Relaxed structures from a DFT study of these cases:
- a Si dangling bond (backed by three Si) with As in place of the Si near the interface of SiO2 on Si0.75Ge0.25(001) strained to Si
- a Si dangling bond (backed by three Si) near the interface of SiO2 on Si0.75Ge0.25(001) strained to Si

They can include metastable forms and reference structures, such as a clean host or a free molecule. Learned potentials proposed many of the starting structures, and made any amorphous part.

A periodic cell (AsGe20H5O69Si112, charge -2), relaxed in r2SCAN:
207
Lattice="10.8886 0 0 0 10.8886 0 0.5327 0.1803 30.2467" pbc="T T T"
O 2.849 8.21 0.13
O 8.342 2.739 0.239
Si 1.69 7.125 0.606
As 7.452 7.341 0.557
Si 3.979 9.314 0.647
Si 1.316 1.3 0.72
Si 4.418 4.124 0.656
Si 7.276 1.593 0.78
Si 9.141 9.094 0.771
Si 9.438 3.816 0.863
Si 2.836 5.431 1.851
Si 5.647 8.212 1.94
Si 2.86 0.042 1.972
Si 8.343 5.574 1.995
Si 0.11 8.21 1.971
Si 5.704 2.789 2.066
Si 8.307 10.859 2.097
Si 0.064 2.631 2.17
Si 4.238 6.802 3.246
Si 4.234 1.421 3.327
Si 1.528 4.081 3.316
Si 1.493 9.565 3.342
Si 7.026 4.178 3.401
Si 9.729 6.828 3.392
Si 6.882 9.563 3.412
Si 9.629 1.3 3.517
Si 2.9 8.184 4.633
Si 2.897 2.775 4.699
Ge 5.54 5.455 4.741
Si 8.324 8.206 4.696
Si 8.327 2.779 4.768
Ge 0.156 5.411 4.758
Ge 0.136 10.832 4.834
Ge 5.522 10.915 4.782
Ge 1.541 1.411 6.148
Ge 1.564 6.845 6.125
Ge 6.968 6.858 6.141
Si 4.167 9.505 6.136
Ge 6.949 1.426 6.173
Si 4.201 4.086 6.157
Si 9.674 4.064 6.182
Si 9.622 9.485 6.186
Si 5.547 2.764 7.543
Si 2.881 5.439 7.538
Si 8.312 5.427 7.513
Si 5.546 8.198 7.519
Si 11.005 8.155 7.516
Si 2.855 10.867 7.522
Si 8.302 10.881 7.535
Si 11.017 2.728 7.551
Si 4.188 1.383 8.861
Si 9.639 1.375 8.901
Si 1.522 4.067 8.886
Si 6.959 4.082 8.886
Si 4.208 6.836 8.897
Si 9.65 6.8 8.87
Si 1.487 9.508 8.869
Si 6.926 9.532 8.885
Si 8.294 8.158 10.207
Si 2.879 2.731 10.258
Si 8.301 2.743 10.269
Ge 5.566 5.427 10.274
Ge 10.997 5.397 10.254
Si 2.85 8.197 10.252
Ge 10.984 10.843 10.274
Ge 5.522 10.902 10.256
Si 9.588 9.46 11.64
Ge 1.525 1.362 11.666
Ge 6.897 1.414 11.695
Si 4.212 4.054 11.684
Si 9.648 4.055 11.69
Ge 1.517 6.789 11.663
Ge 6.973 6.828 11.689
Si 4.154 9.561 11.67
Si 11.02 2.708 13.028
Si 10.923 8.093 12.99
Si 5.536 8.226 12.98
Si 8.22 10.803 12.972
Si 5.518 2.77 13.146
Si 2.903 5.409 13.052
Si 8.325 5.413 13.078
Si 2.848 10.886 13.117
Si 9.596 1.274 14.237
Si 1.408 9.417 14.3
Si 1.544 4.039 14.388
Si 4.25 6.874 14.355
Si 6.865 9.513 14.41
Si 4.166 1.411 14.54
Si 6.966 4.117 14.484
Si 9.632 6.791 14.477
Si 10.877 10.729 15.568
Si 8.358 2.632 15.684
Si 2.788 8.143 15.689
Ge 11.074 5.394 15.795
Ge 5.75 5.721 15.824
Si 8.254 8.204 15.783
Si 3.007 2.959 15.922
Ge 5.56 10.905 15.887
O 1.051 0.848 16.319
Si 10.059 3.602 16.962
Si 7.281 1.146 17.135
Si 4.189 4.587 17.063
Si 1.796 6.555 17.104
Si 3.942 9.597 17.085
Si 9.395 9.74 17.073
Si 0.795 1.996 17.427
O 2.303 2.609 17.435
Ge 6.919 7.166 17.483
O 3.01 5.588 17.648
O 8.35 10.888 17.649
H 3.018 10.512 17.814
O 4.995 3.963 18.344
H 9.636 3.962 18.33
O 1.089 7.196 18.434
O 9.975 8.958 18.409
O 6.791 1.996 18.452
Si 5.332 8.555 18.597
O 11.2 1.231 18.778
Si 6.303 3.398 19.092
O 7.53 4.467 19.153
O 9.574 6.409 19.194
Si 10.615 7.664 19.15
Si 7.987 6.026 19.363
O 5.931 9.845 19.46
O 4.751 7.533 19.766
Si 10.911 1.245 20.355
O 5.832 3.115 20.603
O 9.32 1.186 20.723
O 11.026 8.134 20.65
O 0.656 2.603 20.933
Si 5.632 10.411 20.947
O 4.637 0.793 21.012
O 7.732 6.327 20.963
O 0.685 10.779 20.971
O 3.247 2.974 21.256
Si 4.559 7.677 21.367
Si 4.71 2.348 21.462
O 1.583 4.974 21.644
Si 10.917 9.435 21.6
O 7.025 10.906 21.582
O 3.034 7.277 21.729
Si 8.584 0.259 21.842
Si 1.774 3.354 21.811
O 4.924 9.207 21.784
O 9.337 9.713 21.859
O 5.515 6.685 22.206
Si 7.013 6.118 22.402
Si 2.328 6.083 22.559
O 6.98 4.559 22.868
O 5.211 2.526 22.996
O 0.772 9.162 23.001
O 8.744 0.969 23.278
O 1.524 2.846 23.323
O 3.474 5.258 23.351
O 7.708 6.969 23.596
O 1.339 6.7 23.669
Si 6.202 3.503 23.831
H 1.967 3.272 24.065
Si 0.659 8.072 24.186
O 10.015 7.752 24.49
Si 8.106 1.22 24.735
O 7.213 2.57 24.674
O 5.331 4.358 24.896
Si 3.923 5.137 24.891
Si 8.577 7.223 24.94
O 7.205 10.813 25.152
O 4.073 6.598 25.548
O 1.361 8.637 25.506
O 2.735 4.249 25.554
O 9.342 1.466 25.745
O 8.72 5.818 25.746
O 7.952 8.374 25.9
O 5.442 8.86 25.967
H 2.831 10.605 26.091
Si 6.894 9.576 26.169
O 0.773 2.714 26.416
Si 4.554 7.68 26.663
Si 2.14 9.449 26.673
Si 10.166 2.255 26.891
Si 2.054 3.591 26.872
O 9.357 3.628 27.218
Si 8.991 5.215 27.233
O 3.243 8.404 27.28
O 3.166 2.643 27.548
O 5.34 4.176 27.654
O 6.955 10.212 27.657
O 5.416 6.853 27.761
O 1.082 9.974 27.775
O 1.664 4.794 27.859
O 10.235 6.052 27.874
O 5.403 1.468 27.968
O 10.349 1.198 28.105
O 7.636 5.416 28.078
Si 4.608 2.846 28.255
Si 6.051 5.476 28.354
Si 6.181 0.259 28.741
Si 0.599 5.569 28.803
Si 11.028 10.783 28.824
O 9.927 9.763 29.432
O 1.405 6.778 29.503
O 5.128 10.215 29.537
O 7.249 0.976 29.703
O 4.438 3.143 29.833
O 10.889 4.515 29.851
O 5.772 5.384 29.945
H 2.36 2.422 29.963
O 0.994 0.37 30.096

A periodic cell (AsGe20H5O69Si112, charge -1, net moment 1 μB), relaxed in r2SCAN:
207
Lattice="10.8886 0 0 0 10.8886 0 0.5327 0.1803 30.2467" pbc="T T T"
O 2.845 8.201 0.143
O 8.336 2.734 0.247
As 7.439 7.328 0.543
Si 4.41 4.117 0.643
Si 1.682 7.113 0.597
Si 3.977 9.309 0.638
Si 1.3 1.285 0.708
Si 7.266 1.585 0.77
Si 9.133 9.087 0.761
Si 9.437 3.813 0.852
Si 2.829 5.423 1.847
Si 5.647 8.2 1.936
Si 2.851 0.038 1.966
Si 8.333 5.574 1.988
Si 0.105 8.201 1.962
Si 5.694 2.781 2.058
Si 8.298 10.854 2.09
Si 0.061 2.626 2.166
Si 4.235 6.788 3.244
Si 4.227 1.413 3.324
Si 1.52 4.077 3.316
Si 1.483 9.56 3.335
Si 7.013 4.172 3.394
Si 9.723 6.821 3.388
Si 6.875 9.556 3.409
Si 9.628 1.289 3.507
Si 2.894 8.181 4.631
Si 2.89 2.767 4.702
Ge 5.538 5.451 4.743
Si 8.317 8.199 4.702
Si 8.325 2.771 4.762
Ge 0.154 5.41 4.757
Ge 0.134 10.826 4.831
Ge 5.518 10.913 4.78
Ge 1.533 1.403 6.145
Ge 1.559 6.841 6.12
Ge 6.961 6.85 6.14
Si 4.164 9.503 6.132
Ge 6.945 1.421 6.166
Si 4.198 4.081 6.155
Si 9.672 4.061 6.176
Si 9.621 9.483 6.186
Si 11.018 2.726 7.549
Si 5.551 2.76 7.54
Si 2.879 5.443 7.535
Si 8.311 5.427 7.512
Si 5.547 8.196 7.518
Si 11.01 8.154 7.517
Si 2.853 10.869 7.521
Si 8.3 10.885 7.535
Si 4.189 1.382 8.86
Si 9.64 1.372 8.905
Si 1.52 4.068 8.884
Si 6.957 4.082 8.888
Si 4.21 6.833 8.9
Si 9.655 6.795 8.869
Si 1.485 9.51 8.875
Si 6.924 9.534 8.884
Si 8.297 8.16 10.207
Si 2.883 2.735 10.259
Si 8.302 2.744 10.278
Ge 5.572 5.433 10.278
Ge 11.001 5.399 10.258
Si 2.852 8.198 10.261
Ge 5.524 10.905 10.258
Ge 10.992 10.851 10.281
Si 9.593 9.466 11.639
Ge 1.531 1.367 11.669
Ge 6.894 1.414 11.695
Si 4.217 4.061 11.685
Si 9.653 4.059 11.694
Ge 1.516 6.789 11.664
Ge 6.977 6.83 11.688
Si 4.161 9.563 11.673
Si 11.032 2.713 13.035
Si 10.931 8.097 12.996
Si 5.548 8.23 12.986
Si 8.223 10.813 12.976
Si 2.909 5.421 13.058
Si 8.331 5.422 13.085
Si 2.854 10.895 13.123
Si 5.529 2.775 13.151
Si 9.603 1.281 14.242
Si 1.414 9.424 14.305
Si 1.55 4.048 14.396
Si 4.261 6.88 14.362
Si 6.873 9.52 14.418
Si 4.176 1.415 14.548
Si 6.972 4.127 14.491
Si 9.641 6.795 14.487
Si 10.888 10.741 15.576
Si 8.367 2.642 15.691
Si 2.798 8.151 15.694
Ge 11.084 5.403 15.806
Ge 5.762 5.731 15.833
Si 8.263 8.211 15.794
Si 3.018 2.967 15.934
Ge 5.572 10.912 15.895
O 1.062 0.868 16.31
Si 10.068 3.61 16.971
Si 7.291 1.155 17.144
Si 4.2 4.595 17.072
Si 1.807 6.566 17.113
Si 3.951 9.605 17.088
Si 9.407 9.748 17.084
Si 0.802 2.001 17.437
O 2.31 2.617 17.439
Ge 6.929 7.174 17.493
O 3.021 5.598 17.648
O 8.362 10.898 17.649
H 3.023 10.525 17.804
O 5.008 3.972 18.347
H 9.642 3.975 18.335
O 1.099 7.208 18.437
O 9.987 8.965 18.413
O 6.799 2.006 18.453
Si 5.337 8.564 18.604
O 11.203 1.22 18.773
Si 6.313 3.405 19.102
O 7.54 4.474 19.152
O 9.585 6.417 19.194
Si 10.626 7.672 19.161
Si 8 6.03 19.374
O 5.937 9.853 19.458
O 4.751 7.538 19.761
Si 10.916 1.245 20.355
O 5.84 3.119 20.608
O 9.326 1.186 20.721
O 11.036 8.141 20.658
O 0.662 2.612 20.911
O 4.644 0.797 21.012
O 7.742 6.331 20.969
Si 5.637 10.416 20.951
O 0.695 10.784 20.976
O 3.252 2.979 21.242
Si 4.56 7.678 21.366
Si 4.711 2.353 21.463
O 1.586 4.978 21.637
Si 10.927 9.442 21.611
O 7.033 10.905 21.581
O 3.035 7.279 21.725
Si 8.591 0.262 21.845
Si 1.778 3.358 21.799
O 4.929 9.207 21.78
O 9.347 9.719 21.867
O 5.516 6.68 22.195
Si 7.013 6.117 22.405
Si 2.329 6.085 22.555
O 6.983 4.558 22.867
O 5.205 2.533 22.998
O 0.781 9.167 23.011
O 8.744 0.978 23.278
O 1.525 2.84 23.306
O 3.475 5.259 23.346
O 7.698 6.971 23.601
O 1.34 6.7 23.667
Si 6.2 3.507 23.833
H 1.968 3.26 24.05
Si 0.659 8.069 24.187
O 10.011 7.748 24.478
Si 8.099 1.22 24.733
O 7.207 2.57 24.678
O 5.333 4.366 24.897
Si 3.919 5.136 24.887
Si 8.576 7.222 24.938
O 7.199 10.809 25.145
O 2.735 4.238 25.547
O 1.349 8.623 25.52
O 4.056 6.594 25.553
O 8.719 5.817 25.746
O 9.329 1.458 25.753
O 7.955 8.373 25.903
O 5.44 8.851 25.96
H 2.812 10.605 26.088
Si 6.891 9.57 26.159
O 0.764 2.706 26.409
Si 4.547 7.678 26.659
Si 2.133 9.444 26.674
Si 10.158 2.25 26.889
Si 2.045 3.585 26.858
O 9.355 3.626 27.225
Si 8.982 5.211 27.23
O 3.244 8.41 27.286
O 3.15 2.638 27.551
O 5.327 4.171 27.655
O 6.948 10.207 27.651
O 1.651 4.791 27.844
O 5.406 6.85 27.762
O 1.081 9.966 27.787
O 10.218 6.051 27.887
O 5.389 1.462 27.968
O 10.346 1.196 28.11
O 7.626 5.407 28.077
Si 4.594 2.841 28.249
Si 6.041 5.472 28.345
Si 6.174 0.253 28.728
Si 0.592 5.563 28.792
Si 11.015 10.774 28.82
O 9.908 9.752 29.426
O 1.4 6.769 29.5
O 5.127 10.209 29.536
O 7.24 0.969 29.698
O 4.425 3.135 29.832
H 2.346 2.394 29.943
O 10.896 4.508 29.852
O 5.764 5.379 29.941
O 0.96 0.35 30.115

A periodic cell (AsGe20H5O69Si112), relaxed in r2SCAN:
207
Lattice="10.8886 0 0 0 10.8886 0 0.5327 0.1803 30.2467" pbc="T T T"
O 2.833 8.194 0.155
O 8.321 2.73 0.254
As 7.419 7.319 0.528
Si 4.393 4.111 0.628
Si 1.667 7.104 0.587
Si 3.966 9.307 0.627
Si 1.277 1.274 0.692
Si 7.249 1.577 0.759
Si 9.425 3.814 0.839
Si 9.117 9.081 0.751
Si 2.816 5.417 1.841
Si 5.64 8.193 1.929
Si 2.835 0.038 1.956
Si 5.677 2.775 2.046
Si 8.315 5.577 1.977
Si 0.093 8.194 1.953
Si 8.284 10.851 2.083
Si 0.052 2.626 2.159
Si 4.226 6.777 3.238
Si 4.214 1.407 3.318
Si 1.506 4.076 3.314
Si 1.468 9.558 3.325
Si 6.994 4.168 3.384
Si 9.709 6.816 3.381
Si 6.862 9.553 3.405
Si 9.622 1.281 3.497
Si 2.881 8.18 4.629
Si 2.879 2.764 4.705
Ge 5.533 5.451 4.743
Si 8.305 8.196 4.71
Si 8.318 2.764 4.756
Ge 0.148 5.414 4.756
Ge 0.128 10.826 4.828
Ge 5.51 10.915 4.777
Ge 1.521 1.399 6.142
Ge 1.549 6.841 6.116
Ge 6.949 6.846 6.139
Si 4.156 9.506 6.128
Ge 6.936 1.419 6.159
Si 4.192 4.082 6.152
Si 9.665 4.063 6.168
Si 9.616 9.487 6.186
Si 11.016 2.729 7.549
Si 5.553 2.761 7.54
Si 8.307 5.433 7.513
Si 2.873 5.453 7.535
Si 5.545 8.2 7.518
Si 11.013 8.159 7.52
Si 2.846 10.877 7.523
Si 8.295 10.896 7.536
Si 4.189 1.385 8.862
Si 9.64 1.376 8.911
Si 1.514 4.075 8.886
Si 6.952 4.089 8.893
Si 4.208 6.836 8.903
Si 9.657 6.796 8.871
Si 1.481 9.519 8.882
Si 6.918 9.542 8.885
Si 8.298 8.168 10.21
Si 2.884 2.744 10.262
Si 8.301 2.751 10.287
Ge 5.575 5.444 10.285
Ge 11.004 5.408 10.266
Si 2.852 8.204 10.27
Ge 5.526 10.914 10.264
Ge 10.996 10.864 10.29
Si 9.596 9.477 11.64
Ge 1.534 1.377 11.674
Ge 6.891 1.42 11.698
Si 4.219 4.073 11.688
Si 9.656 4.069 11.7
Ge 1.514 6.797 11.669
Ge 6.979 6.838 11.691
Si 4.166 9.572 11.678
Si 11.039 2.723 13.044
Si 10.936 8.108 13.004
Si 5.557 8.24 12.993
Si 8.224 10.827 12.982
Si 2.911 5.436 13.064
Si 8.335 5.436 13.093
Si 2.858 10.909 13.13
Si 5.535 2.787 13.158
Si 9.606 1.292 14.248
Si 1.418 9.436 14.312
Si 1.554 4.061 14.406
Si 4.267 6.891 14.369
Si 6.879 9.532 14.426
Si 6.975 4.14 14.5
Si 9.646 6.805 14.497
Si 4.182 1.425 14.558
Si 10.895 10.755 15.585
Si 8.373 2.656 15.699
Si 2.804 8.164 15.698
Ge 11.089 5.415 15.815
Ge 5.768 5.745 15.842
Si 8.269 8.222 15.803
Si 3.023 2.977 15.945
Ge 5.578 10.922 15.902
O 1.069 0.892 16.3
Si 10.075 3.622 16.98
Si 4.205 4.607 17.082
Si 1.812 6.581 17.121
Si 3.955 9.618 17.093
Si 9.415 9.76 17.095
Si 7.296 1.167 17.15
Si 0.807 2.009 17.446
O 2.314 2.628 17.445
Ge 6.935 7.186 17.501
O 3.025 5.612 17.649
O 8.367 10.911 17.649
H 3.024 10.544 17.796
H 9.643 3.992 18.34
O 5.014 3.985 18.351
O 1.102 7.222 18.438
O 9.991 8.975 18.418
O 6.799 2.016 18.453
Si 5.338 8.575 18.612
O 11.2 1.214 18.767
Si 6.317 3.415 19.11
O 7.546 4.482 19.145
O 9.588 6.427 19.192
Si 10.63 7.682 19.171
Si 8.007 6.035 19.381
O 5.937 9.867 19.455
O 4.754 7.545 19.76
Si 10.916 1.251 20.355
O 5.844 3.128 20.612
O 9.326 1.196 20.719
O 11.039 8.15 20.664
O 0.666 2.623 20.888
O 4.639 0.809 21.004
O 7.741 6.332 20.97
Si 5.634 10.429 20.951
O 0.694 10.792 20.979
O 3.253 2.995 21.232
Si 4.559 7.688 21.368
Si 4.708 2.363 21.462
O 1.582 4.989 21.629
Si 10.923 9.453 21.617
O 7.029 10.92 21.576
O 3.033 7.288 21.721
Si 8.588 0.272 21.842
Si 1.776 3.368 21.787
O 4.927 9.218 21.776
O 9.341 9.727 21.86
O 5.517 6.692 22.196
Si 7.01 6.122 22.407
Si 2.326 6.093 22.55
O 6.975 4.565 22.873
O 5.198 2.539 22.998
O 0.768 9.176 23.021
O 8.74 0.983 23.278
O 1.516 2.841 23.289
O 3.472 5.265 23.341
O 7.704 6.977 23.596
O 1.342 6.709 23.666
Si 6.192 3.511 23.835
H 1.96 3.258 24.035
Si 0.657 8.072 24.193
O 10.015 7.741 24.5
Si 8.086 1.219 24.73
O 7.197 2.571 24.681
O 5.322 4.367 24.901
Si 3.908 5.135 24.882
Si 8.572 7.221 24.939
O 7.186 10.807 25.138
O 2.721 4.234 25.536
O 1.352 8.629 25.522
O 4.038 6.589 25.562
O 8.7 5.812 25.748
O 9.312 1.449 25.759
O 7.946 8.37 25.903
O 5.429 8.846 25.955
Si 6.88 9.566 26.148
H 2.806 10.617 26.109
O 0.749 2.699 26.406
Si 4.536 7.676 26.657
Si 2.13 9.447 26.679
Si 2.031 3.579 26.844
Si 10.144 2.245 26.886
O 9.345 3.62 27.232
Si 8.967 5.204 27.227
O 3.241 8.413 27.295
O 3.135 2.633 27.543
O 6.936 10.201 27.644
O 5.314 4.167 27.655
O 1.641 4.783 27.838
O 5.398 6.851 27.764
O 1.074 9.956 27.8
O 10.201 6.047 27.889
O 5.376 1.46 27.968
O 10.335 1.192 28.114
O 7.616 5.4 28.087
Si 4.577 2.837 28.239
Si 6.029 5.47 28.338
Si 6.163 0.248 28.715
Si 0.581 5.556 28.778
Si 10.996 10.766 28.814
O 9.886 9.741 29.421
O 1.387 6.762 29.495
O 5.117 10.204 29.532
O 7.229 0.957 29.694
O 4.401 3.13 29.826
H 2.325 2.37 29.917
O 10.891 4.504 29.85
O 5.748 5.376 29.939
O 0.922 0.333 30.132

A periodic cell (AsGe20H5O69Si112, charge +1, net moment 1 μB), relaxed in r2SCAN:
207
Lattice="10.8886 0 0 0 10.8886 0 0.5327 0.1803 30.2467" pbc="T T T"
O 2.832 8.19 0.159
O 8.324 2.724 0.259
As 7.412 7.306 0.516
Si 4.392 4.107 0.612
Si 1.666 7.099 0.574
Si 3.968 9.304 0.616
Si 1.273 1.262 0.676
Si 7.25 1.571 0.746
Si 9.111 9.073 0.734
Si 9.431 3.809 0.829
Si 2.818 5.413 1.84
Si 2.834 0.033 1.95
Si 0.088 8.192 1.949
Si 5.642 8.186 1.923
Si 5.674 2.77 2.041
Si 8.312 5.572 1.972
Si 8.286 10.843 2.081
Si 0.06 2.621 2.151
Si 4.226 6.774 3.228
Si 4.213 1.401 3.308
Si 1.507 4.072 3.307
Si 1.468 9.554 3.313
Si 6.992 4.163 3.372
Si 9.708 6.812 3.373
Si 6.862 9.547 3.397
Si 9.625 1.28 3.482
Si 2.881 8.175 4.632
Si 2.878 2.758 4.706
Ge 5.535 5.451 4.742
Si 8.304 8.19 4.712
Si 8.317 2.761 4.756
Ge 0.149 5.411 4.754
Ge 0.128 10.822 4.826
Ge 5.511 10.912 4.775
Ge 1.52 1.393 6.137
Si 4.194 4.079 6.143
Ge 1.549 6.834 6.112
Ge 6.948 6.84 6.136
Si 4.159 9.503 6.122
Ge 6.936 1.413 6.153
Si 9.667 4.06 6.162
Si 9.618 9.483 6.18
Si 5.555 2.759 7.545
Si 2.875 5.447 7.54
Si 8.309 5.428 7.519
Si 5.544 8.196 7.524
Si 11.016 8.155 7.526
Si 2.849 10.871 7.528
Si 8.296 10.891 7.542
Si 11.016 2.725 7.554
Si 4.189 1.383 8.86
Si 9.64 1.372 8.911
Si 1.517 4.07 8.885
Si 6.954 4.085 8.893
Si 4.209 6.831 8.904
Si 9.658 6.793 8.871
Si 1.484 9.515 8.883
Si 6.919 9.537 8.885
Si 8.298 8.162 10.221
Si 2.886 2.739 10.273
Si 8.301 2.746 10.299
Ge 5.579 5.441 10.296
Ge 11.008 5.405 10.274
Si 2.853 8.199 10.282
Ge 5.528 10.912 10.272
Ge 10.999 10.861 10.299
Si 9.598 9.473 11.644
Ge 1.536 1.372 11.679
Ge 6.891 1.418 11.704
Si 4.222 4.069 11.692
Si 9.659 4.066 11.704
Ge 1.516 6.791 11.677
Ge 6.981 6.833 11.699
Si 4.169 9.568 11.683
Si 10.937 8.104 13.016
Si 5.559 8.237 13.008
Si 8.225 10.823 12.992
Si 11.041 2.719 13.058
Si 2.914 5.431 13.078
Si 8.338 5.432 13.107
Si 2.861 10.905 13.143
Si 5.538 2.785 13.172
Si 9.605 1.29 14.254
Si 1.422 9.432 14.32
Si 1.557 4.056 14.416
Si 4.269 6.886 14.38
Si 6.883 9.529 14.437
Si 6.978 4.137 14.512
Si 9.649 6.801 14.508
Si 4.185 1.421 14.566
Si 10.897 10.753 15.595
Si 8.377 2.652 15.713
Si 2.807 8.16 15.711
Ge 11.093 5.411 15.829
Si 8.273 8.22 15.817
Ge 5.771 5.745 15.855
Ge 5.581 10.919 15.914
Si 3.026 2.973 15.959
O 1.07 0.903 16.29
Si 10.078 3.619 16.995
Si 4.209 4.604 17.096
Si 1.815 6.579 17.137
Si 3.957 9.617 17.102
Si 9.421 9.758 17.11
Si 7.299 1.164 17.165
Si 0.81 2.003 17.456
O 2.318 2.622 17.454
Ge 6.94 7.183 17.513
O 3.028 5.609 17.656
O 8.37 10.907 17.655
H 3.022 10.545 17.794
O 5.021 3.981 18.358
H 9.646 3.992 18.353
O 1.105 7.222 18.449
O 9.997 8.971 18.427
O 6.802 2.014 18.462
Si 5.341 8.575 18.624
O 11.198 1.194 18.762
Si 6.322 3.413 19.124
O 7.552 4.479 19.146
O 9.592 6.424 19.196
Si 10.634 7.679 19.187
Si 8.014 6.029 19.393
O 5.937 9.87 19.456
O 4.756 7.542 19.762
Si 10.921 1.244 20.356
O 5.849 3.128 20.623
O 9.331 1.194 20.719
O 11.04 8.148 20.677
O 0.675 2.623 20.865
O 4.643 0.81 21.007
O 7.741 6.33 20.974
Si 5.637 10.43 20.957
O 0.701 10.789 20.984
O 3.257 2.997 21.234
Si 4.559 7.686 21.373
Si 4.709 2.362 21.471
O 1.583 4.99 21.619
Si 10.929 9.454 21.63
O 7.035 10.917 21.575
O 3.032 7.289 21.72
Si 8.592 0.274 21.846
Si 1.775 3.37 21.777
O 4.93 9.216 21.776
O 9.347 9.73 21.871
O 5.516 6.688 22.198
Si 7.008 6.119 22.413
Si 2.324 6.091 22.545
O 6.977 4.562 22.877
O 5.199 2.536 23.006
O 0.774 9.177 23.032
O 8.738 0.992 23.279
O 1.502 2.84 23.276
O 3.47 5.262 23.335
O 7.703 6.977 23.598
O 1.341 6.703 23.663
Si 6.193 3.51 23.842
H 1.95 3.249 24.023
Si 0.659 8.065 24.196
O 10.017 7.735 24.504
Si 8.083 1.219 24.73
O 7.196 2.572 24.692
O 5.323 4.372 24.904
Si 3.905 5.134 24.876
Si 8.573 7.218 24.939
O 7.183 10.805 25.135
O 2.722 4.227 25.53
O 1.352 8.614 25.532
O 4.03 6.586 25.562
O 8.696 5.808 25.748
O 9.306 1.441 25.766
O 7.947 8.366 25.904
O 5.429 8.843 25.949
Si 6.88 9.561 26.138
H 2.8 10.614 26.105
O 0.747 2.693 26.401
Si 4.535 7.674 26.651
Si 2.132 9.441 26.678
Si 2.029 3.574 26.833
Si 10.143 2.241 26.883
O 9.348 3.617 27.238
Si 8.964 5.199 27.223
O 3.246 8.415 27.301
O 3.13 2.628 27.542
O 6.936 10.194 27.64
O 5.313 4.163 27.655
O 1.64 4.778 27.832
O 5.399 6.848 27.76
O 1.08 9.95 27.808
O 10.196 6.045 27.892
O 5.375 1.457 27.967
O 10.338 1.192 28.119
O 7.617 5.394 28.092
Si 4.573 2.833 28.23
Si 6.029 5.468 28.328
Si 6.163 0.243 28.702
Si 0.582 5.552 28.765
Si 10.993 10.76 28.807
O 9.877 9.733 29.412
O 1.388 6.757 29.489
O 5.12 10.203 29.53
O 7.229 0.949 29.69
O 4.394 3.124 29.823
H 2.321 2.346 29.891
O 10.899 4.505 29.851
O 5.746 5.376 29.935
O 0.903 0.317 30.145
